Relaxed structures: P4/mmm TiAl(110) on R-3m NaInS2(10-14)

2 cells of TiAl(110) on 1 of NaInS2(10-14), with [1-10] along [1-210]; the film is strained by −2.7% and −4.1% in the plane and +3.6% along its normal. The learned potential PET-MAD placed the film on the substrate, for up to three pairs of terminations. DFT then relaxed up to 6 Å on each side of the interface, with the rest of the substrate held and the rest of the film rigid, and the same atoms of each slab alone.

The interface (12 Al, 7 In, 7 Na, 14 S and 12 Ti atoms), relaxed in r2SCAN+rVV10:
52
Lattice="3.8076 0 0 0 7.9018 0 0 0 43.2" pbc="T T F"
S 1.908 6.941 6.777
Na 0.003 4.764 6.937
S 1.902 2.556 7.076
In 0.003 0.693 7.213
S 0 0.837 9.748
In 1.904 2.686 9.726
Na 1.904 6.601 9.686
S 0 4.488 9.817
S 1.904 2.686 12.384
Na 0 0.563 12.483
In 0 4.514 12.483
S 1.904 6.342 12.582
S 0 4.521 15.124
Na 1.904 2.398 15.223
In 1.904 6.348 15.223
S 0 0.275 15.322
S 1.904 6.355 17.864
In 0 0.281 17.963
Na 0 4.232 17.963
S 1.904 2.109 18.062
S 0.001 0.276 20.583
Na 1.905 6.02 20.631
In 1.905 2.163 20.713
S 0.002 3.958 20.842
Na 0.004 0.114 23.248
S 1.907 2.048 23.386
In 0.003 3.823 23.747
S 1.908 6.816 24.798
Ti 1.908 1.08 26.094
Ti 1.908 4.752 26.144
Al 0.004 6.857 26.378
Al 0.004 2.891 26.479
Ti 0.004 0.862 28.272
Al 1.908 2.891 28.327
Ti 0.005 4.939 28.286
Al 1.908 6.852 28.325
Al 0.005 2.896 30.338
Ti 1.908 0.92 30.382
Ti 1.908 4.871 30.384
Al 0.005 6.85 30.364
Ti 0.005 0.921 32.416
Al 1.908 2.896 32.425
Ti 0.005 4.872 32.416
Al 1.908 6.847 32.425
Ti 1.91 0.921 34.462
Al 0.005 2.896 34.492
Ti 1.91 4.871 34.462
Al 0.005 6.847 34.492
Ti 0.001 0.921 36.501
Al 1.905 2.895 36.503
Ti 0.001 4.872 36.501
Al 1.905 6.846 36.503

The strained slab of P4/mmm TiAl(110) alone (12 Al and 12 Ti atoms), relaxed in r2SCAN+rVV10:
24
Lattice="3.8076 0 0 0 7.9018 0 0 0 24" pbc="T T F"
Ti 1.909 0.918 6.925
Al 0.005 2.893 6.917
Ti 1.909 4.868 6.925
Al 0.005 6.844 6.917
Ti 0.006 0.917 8.945
Al 1.909 2.893 8.896
Ti 0.006 4.869 8.945
Al 1.909 6.844 8.896
Ti 1.91 0.918 10.975
Al 0.006 2.893 10.968
Ti 1.91 4.869 10.975
Al 0.006 6.844 10.968
Ti 0.008 0.918 13.01
Al 1.911 2.893 13.018
Ti 0.008 4.869 13.01
Al 1.911 6.844 13.018
Ti 1.912 0.917 15.056
Al 0.008 2.893 15.086
Ti 1.912 4.868 15.056
Al 0.008 6.844 15.086
Ti 0.003 0.918 17.094
Al 1.907 2.892 17.096
Ti 0.003 4.869 17.094
Al 1.907 6.843 17.096
